Relaxed crystal structures

TlGeAsTe (Pmn21), relaxed in r2SCAN+rVV10:
{"group": "Pmn2_1", "cell": {"a": 4.037, "b": 11.172, "c": 5.13}, "sites": [["Tl", "2a", 0, 0.6102, 0.79], ["Ge", "2a", 0, 0.0887, 0.0159], ["As", "2a", 0, 0.8964, 0.799], ["Te", "2a", 0, 0.2984, 0.8032]]}

TlAsTe2 (Fd-3m), relaxed in r2SCAN+rVV10:
{"group": "Fd-3m", "origin": 2, "cell": {"a": 12.397}, "sites": [["Tl", "16c", 0, 0, 0], ["As", "16d", 0.5, 0.5, 0.5], ["Te", "32e", 0.263, 0.263, 0.263]]}

TlAsTe2 (I41md), relaxed in r2SCAN+rVV10:
{"group": "I4_1md", "cell": {"a": 8.847, "c": 12.57}, "sites": [["Tl", "8b", 0, 0.2462, 0], ["As", "8b", 0, 0.223, 0.479], ["Te", "8b", 0, 0.2279, 0.2652], ["Te", "8b", 0, 0.279, 0.7441]]}

Tl4GeTe3 (I4/mcm), relaxed in r2SCAN+rVV10:
{"group": "I4/mcm", "cell": {"a": 8.692, "c": 12.877}, "sites": [["Tl", "16l", 0.145, 0.645, 0.1612], ["Ge", "4c", 0, 0, 0], ["Te", "4a", 0, 0, 0.25], ["Te", "8h", 0.3321, 0.8321, 0]]}

TlAsTe2 (P-3m1), relaxed in r2SCAN+rVV10:
{"group": "P-3m1", "cell": {"a": 4.144, "c": 8.204}, "sites": [["Tl", "1b", 0, 0, 0.5], ["As", "1a", 0, 0, 0], ["Te", "2d", "1/3", "2/3", 0.2014]]}
